Relaxed structures: P63/mmc V2AlC(0001) on Pm-3m MgPd(111)

7 cells of V2AlC(0001) on 3 of MgPd(111), with [1-540] along [1-21]; the film is strained by +1.0% and +1.0% in the plane and −0.7% along its normal. The learned potential PET-MAD placed the film on the substrate, for up to three pairs of terminations. DFT then relaxed up to 6 Å on each side of the interface, with the rest of the substrate held and the rest of the film rigid, and the same atoms of each slab alone.

The interface (14 Al, 14 C, 21 Mg, 21 Pd and 28 V atoms), relaxed in r2SCAN+rVV10:
98
Lattice="0 7.6968 0 -6.6656 -3.8484 0 0 0 38.4" pbc="T T F"
Mg -6.662 -1.28 6.961
Mg -2.218 -1.28 6.961
Mg -4.44 2.569 6.961
Pd -4.441 -2.563 7.995
Pd -6.663 1.285 7.995
Pd -2.219 1.285 7.995
Mg -6.662 -3.846 8.735
Mg -4.44 0.002 8.735
Mg -2.218 3.85 8.735
Pd -6.663 -1.282 9.686
Pd -4.441 2.566 9.686
Pd -2.219 6.415 9.686
Mg -6.664 1.282 10.614
Mg -2.22 1.282 10.614
Mg -4.442 5.131 10.614
Pd -6.665 -3.848 11.488
Pd -4.443 0 11.488
Pd -2.221 3.848 11.488
Mg -2.222 -1.283 12.384
Mg -4.444 2.566 12.384
Mg 0 2.566 12.384
Pd -4.444 -2.566 13.291
Pd -2.222 1.283 13.291
Pd 0 5.131 13.291
Mg -4.445 0.001 14.156
Mg 0 0 14.245
Mg -2.221 3.849 14.218
Pd -6.641 -1.278 15.141
Pd -2.238 -1.265 15.138
Pd -4.449 2.545 15.141
Mg -2.187 1.305 15.951
Mg -4.441 5.09 15.952
Mg -0.038 5.153 15.952
Pd -4.444 0.001 16.764
Pd -2.222 3.848 16.888
Pd -6.663 -3.845 17.039
Mg -6.351 -1.281 18.001
Mg -2.377 -1.013 17.996
Mg -4.598 2.293 18
Pd -2.046 1.617 18.518
Pd -4.238 4.812 18.519
Pd -0.379 5.113 18.52
V -0.005 -0.001 20.413
V -4.737 -1.61 20.596
V -2.913 0.553 20.594
V -5.695 1.054 20.597
V -0.972 2.795 20.582
V -3.765 3.285 20.581
V -1.942 5.457 20.578
C -6.359 -2.202 21.572
C -1.588 -0.557 21.57
C -5.399 2.753 21.573
C -4.448 -0.002 21.72
C -2.534 2.188 21.67
C -0.637 4.409 21.67
C -3.509 4.941 21.67
V -1.253 1.074 22.725
V -5.115 4.387 22.725
V -0.315 6.075 22.724
V -3.157 -1.102 22.773
V -6.048 -0.572 22.774
V -4.142 1.666 22.775
V -2.227 3.847 22.788
Al -4.767 -1.652 24.907
Al -0.005 -0.003 24.907
Al -2.862 0.547 24.907
Al -5.719 1.097 24.907
Al -0.958 2.746 24.907
Al -3.814 3.296 24.907
Al -1.91 5.495 24.907
V -3.18 -1.099 27.047
V -6.036 -0.549 27.047
V -1.275 1.1 27.047
V -4.132 1.65 27.047
V -2.228 3.849 27.047
V -5.084 4.399 27.047
V -0.323 6.048 27.047
C -6.354 -2.198 28.166
C -1.593 -0.548 28.166
C -4.449 0.001 28.166
C -2.545 2.201 28.166
C -5.402 2.75 28.166
C -0.64 4.4 28.166
C -3.497 4.949 28.166
V -4.766 -1.649 29.278
V -0.005 0 29.278
V -2.862 0.55 29.278
V -5.718 1.1 29.278
V -0.957 2.749 29.278
V -3.814 3.299 29.278
V -1.909 5.498 29.278
Al -3.177 -1.096 31.474
Al -6.034 -0.546 31.474
Al -1.273 1.103 31.474
Al -4.13 1.653 31.474
Al -2.225 3.852 31.474
Al -5.082 4.402 31.474
Al -0.321 6.051 31.474

The strained slab of P63/mmc V2AlC(0001) alone (14 Al, 14 C and 28 V atoms), relaxed in r2SCAN+rVV10:
56
Lattice="0 7.6968 0 -6.6656 -3.8484 0 0 0 24" pbc="T T F"
V -4.768 -1.654 6.552
V -2.864 0.545 6.552
V -5.72 1.094 6.552
V -0.959 2.744 6.552
V -3.816 3.294 6.552
V -1.911 5.493 6.552
V -0.007 7.692 6.552
C -6.355 -2.203 7.575
C -1.594 -0.553 7.575
C -4.45 -0.004 7.575
C -2.546 2.195 7.575
C -5.403 2.745 7.575
C -0.641 4.394 7.575
C -3.498 4.944 7.575
V -3.18 -1.102 8.716
V -6.037 -0.552 8.716
V -1.276 1.097 8.716
V -4.133 1.647 8.716
V -2.228 3.846 8.716
V -5.085 4.396 8.716
V -0.324 6.045 8.716
Al -4.768 -1.654 10.872
Al -2.864 0.545 10.872
Al -5.72 1.095 10.872
Al -0.959 2.744 10.872
Al -3.816 3.294 10.872
Al -1.911 5.493 10.872
Al -0.007 7.692 10.872
V -3.181 -1.101 13.012
V -6.038 -0.552 13.012
V -1.276 1.098 13.012
V -4.133 1.648 13.012
V -2.229 3.847 13.012
V -5.085 4.396 13.012
V -0.324 6.046 13.012
C -6.355 -2.2 14.131
C -1.594 -0.55 14.131
C -4.451 -0.001 14.131
C -2.546 2.198 14.131
C -5.403 2.748 14.131
C -0.642 4.398 14.131
C -3.498 4.947 14.131
V -4.767 -1.651 15.243
V -0.006 -0.002 15.243
V -2.863 0.548 15.243
V -5.72 1.098 15.243
V -0.958 2.747 15.243
V -3.815 3.297 15.243
V -1.911 5.496 15.243
Al -3.179 -1.098 17.439
Al -6.035 -0.548 17.439
Al -1.274 1.101 17.439
Al -4.131 1.651 17.439
Al -2.226 3.85 17.439
Al -5.083 4.399 17.439
Al -0.322 6.049 17.439

The interface (14 Al, 14 C, 21 Mg, 21 Pd and 28 V atoms), relaxed in r2SCAN+rVV10:
98
Lattice="0 7.6968 0 -6.6656 -3.8484 0 0 0 38.4" pbc="T T F"
Mg -6.662 -1.28 7.074
Mg -2.218 -1.28 7.074
Mg -4.44 2.569 7.074
Pd -4.441 -2.563 8.109
Pd -6.663 1.285 8.109
Pd -2.219 1.285 8.109
Mg -6.662 -3.846 8.849
Mg -4.44 0.002 8.849
Mg -2.218 3.85 8.849
Pd -6.663 -1.282 9.8
Pd -4.441 2.566 9.8
Pd -2.219 6.415 9.8
Mg -6.664 1.282 10.728
Mg -2.22 1.282 10.728
Mg -4.442 5.131 10.728
Pd -6.665 -3.848 11.601
Pd -4.443 0 11.601
Pd -2.221 3.848 11.601
Mg -2.222 -1.283 12.498
Mg -4.444 2.566 12.498
Mg 0 2.566 12.498
Pd -4.444 -2.566 13.405
Pd -2.222 1.283 13.405
Pd 0 5.131 13.405
Mg -4.447 0.001 14.222
Mg -2.223 3.851 14.35
Mg -0.002 0.001 14.352
Pd -6.644 -1.276 15.235
Pd -2.245 -1.259 15.235
Pd -4.454 2.544 15.234
Mg -2.173 1.332 16.108
Mg -4.432 5.064 16.109
Mg -0.074 5.16 16.107
Pd -4.453 0.005 16.763
Pd -2.223 3.849 17.12
Pd -0.005 0.005 17.172
Mg -6.354 -1.203 17.991
Mg -2.457 -1.044 17.988
Mg -4.54 2.258 17.988
Pd -1.951 1.587 18.788
Pd -4.327 4.742 18.786
Pd -0.408 5.231 18.786
Al -0.006 0.005 19.997
Al -0.896 3.017 20.571
Al -3.621 3.113 20.571
Al -2.176 5.42 20.57
Al -4.842 -1.568 20.66
Al -2.901 0.447 20.659
Al -5.617 1.123 20.66
V -3.19 -1.098 22.728
V -6.036 -0.545 22.73
V -1.256 1.107 22.669
V -4.135 1.642 22.73
V -2.231 3.848 22.705
V -5.095 4.376 22.669
V -0.343 6.065 22.668
C -6.346 -2.205 23.797
C -1.595 -0.536 23.795
C -4.453 0 23.839
C -2.533 2.194 23.804
C -5.417 2.744 23.796
C -0.646 4.415 23.804
C -3.513 4.938 23.803
V -4.773 -1.66 24.925
V -0.009 0.001 24.908
V -2.853 0.554 24.925
V -5.73 1.11 24.926
V -0.957 2.749 24.918
V -3.82 3.297 24.917
V -1.914 5.504 24.918
Al -3.183 -1.099 27.056
Al -6.04 -0.549 27.056
Al -1.279 1.1 27.056
Al -4.135 1.65 27.056
Al -2.231 3.849 27.056
Al -5.088 4.399 27.056
Al -0.326 6.048 27.056
V -4.768 -1.649 29.201
V -0.007 0 29.201
V -2.864 0.55 29.201
V -5.72 1.1 29.201
V -0.959 2.749 29.201
V -3.816 3.299 29.201
V -1.912 5.498 29.201
C -6.357 -2.199 30.32
C -1.596 -0.55 30.32
C -4.453 0 30.32
C -2.548 2.199 30.32
C -5.405 2.749 30.32
C -0.644 4.398 30.32
C -3.5 4.948 30.32
V -3.184 -1.1 31.365
V -6.041 -0.551 31.365
V -1.28 1.099 31.365
V -4.136 1.648 31.365
V -2.232 3.847 31.365
V -5.089 4.397 31.365
V -0.327 6.047 31.365

The strained slab of P63/mmc V2AlC(0001) alone (14 Al, 14 C and 28 V atoms), relaxed in r2SCAN+rVV10:
56
Lattice="0 7.6968 0 -6.6656 -3.8484 0 0 0 24" pbc="T T F"
Al -4.77 -1.648 6.639
Al -0.009 0.001 6.639
Al -2.866 0.551 6.639
Al -5.722 1.101 6.639
Al -0.961 2.75 6.639
Al -3.818 3.3 6.639
Al -1.913 5.499 6.639
V -3.184 -1.101 8.77
V -6.04 -0.551 8.77
V -1.279 1.098 8.77
V -4.136 1.648 8.77
V -2.231 3.847 8.77
V -5.088 4.397 8.77
V -0.327 6.046 8.77
C -6.358 -2.199 9.883
C -1.597 -0.55 9.883
C -4.454 0 9.883
C -2.549 2.199 9.883
C -5.406 2.748 9.883
C -0.645 4.398 9.883
C -3.502 4.948 9.883
V -4.771 -1.649 10.996
V -0.01 0.001 10.996
V -2.867 0.55 10.996
V -5.723 1.1 10.996
V -0.962 2.749 10.996
V -3.819 3.299 10.996
V -1.914 5.498 10.996
Al -3.185 -1.1 13.127
Al -6.042 -0.55 13.127
Al -1.281 1.099 13.127
Al -4.137 1.649 13.127
Al -2.233 3.848 13.127
Al -5.089 4.398 13.127
Al -0.328 6.047 13.127
V -4.77 -1.65 15.273
V -0.009 -0.001 15.273
V -2.866 0.549 15.273
V -5.722 1.099 15.273
V -0.961 2.748 15.273
V -3.818 3.298 15.273
V -1.913 5.497 15.273
C -6.359 -2.2 16.392
C -1.598 -0.551 16.392
C -4.455 -0.001 16.392
C -2.55 2.198 16.392
C -5.407 2.748 16.392
C -0.646 4.397 16.392
C -3.502 4.947 16.392
V -3.186 -1.102 17.436
V -6.043 -0.552 17.436
V -1.282 1.097 17.436
V -4.138 1.647 17.436
V -2.234 3.846 17.436
V -5.09 4.396 17.436
V -0.329 6.045 17.436

The interface (14 Al, 14 C, 21 Mg, 21 Pd and 28 V atoms), relaxed in r2SCAN+rVV10:
98
Lattice="0 7.6968 0 -6.6656 -3.8484 0 0 0 38.4" pbc="T T F"
Pd -4.441 -2.562 7.03
Pd -6.663 1.286 7.03
Pd -2.219 1.286 7.03
Mg -6.662 -3.846 7.653
Mg -4.441 0.002 7.653
Mg -2.219 3.851 7.653
Pd -6.662 -1.281 8.547
Pd -2.219 -1.281 8.547
Pd -4.441 2.568 8.547
Mg -4.443 -2.566 9.534
Mg -6.665 1.283 9.534
Mg -2.221 1.283 9.534
Pd -6.665 -3.848 10.422
Pd -4.443 0 10.422
Pd -2.221 3.849 10.422
Mg -2.222 -1.283 11.285
Mg -4.443 2.565 11.285
Mg 0 2.565 11.285
Pd -4.444 -2.566 12.2
Pd -2.222 1.283 12.2
Pd 0 5.131 12.2
Mg -4.444 0 13.107
Mg 0 0 13.107
Mg -2.222 3.848 13.107
Pd -4.439 2.564 13.91
Pd -0.002 2.57 14.044
Pd -2.225 -1.281 14.056
Mg -4.442 -2.551 15.018
Mg -2.207 1.272 15.021
Mg -0.013 5.13 15.017
Pd -4.446 -0.025 15.758
Pd -0.017 0.012 15.758
Pd -2.198 3.866 15.758
Mg -4.439 2.566 16.427
Mg -0.001 2.567 16.885
Mg -2.223 -1.277 16.95
Pd -4.463 -2.125 18.179
Pd -1.836 1.087 18.178
Pd -0.37 4.899 18.176
Mg -4.449 0.513 18.288
Mg -6.224 3.597 18.287
Mg -2.664 3.598 18.288
V -0.004 2.578 20.351
V -3.772 -0.763 20.524
V -1.011 -0.185 20.519
V -5.74 1.523 20.504
V -2.886 1.979 20.507
V -4.71 4.222 20.505
V -1.892 4.83 20.521
C -6.355 -2.919 21.5
C -5.399 -0.178 21.502
C -1.587 3.128 21.502
C -2.553 0.371 21.613
C -4.447 2.574 21.595
C -3.485 5.317 21.612
C -0.637 5.886 21.61
V -5.114 -1.815 22.662
V -2.224 -1.273 22.722
V -4.15 0.917 22.692
V -1.249 1.498 22.662
V -6.033 3.146 22.69
V -3.16 3.662 22.691
V -0.313 4.193 22.661
Al -3.811 -0.724 24.834
Al -0.954 -0.174 24.834
Al -5.715 1.475 24.834
Al -2.858 2.025 24.834
Al -0.002 2.574 24.834
Al -4.763 4.224 24.834
Al -1.906 4.774 24.834
V -5.083 -1.822 26.973
V -2.226 -1.272 26.973
V -4.131 0.927 26.973
V -1.274 1.477 26.973
V -6.035 3.126 26.973
V -3.179 3.676 26.973
V -0.322 4.226 26.973
C -6.354 -2.921 28.092
C -5.402 -0.172 28.092
C -2.545 0.378 28.092
C -4.449 2.577 28.092
C -1.593 3.127 28.092
C -3.497 5.326 28.092
C -0.64 5.875 28.092
V -3.814 -0.723 29.204
V -0.957 -0.173 29.204
V -5.718 1.476 29.204
V -2.861 2.026 29.204
V -0.005 2.575 29.204
V -4.766 4.225 29.204
V -1.909 4.774 29.204
Al -5.087 -1.823 31.4
Al -2.23 -1.273 31.4
Al -4.135 0.926 31.4
Al -1.278 1.476 31.4
Al -6.039 3.125 31.4
Al -3.183 3.675 31.4
Al -0.326 4.225 31.4
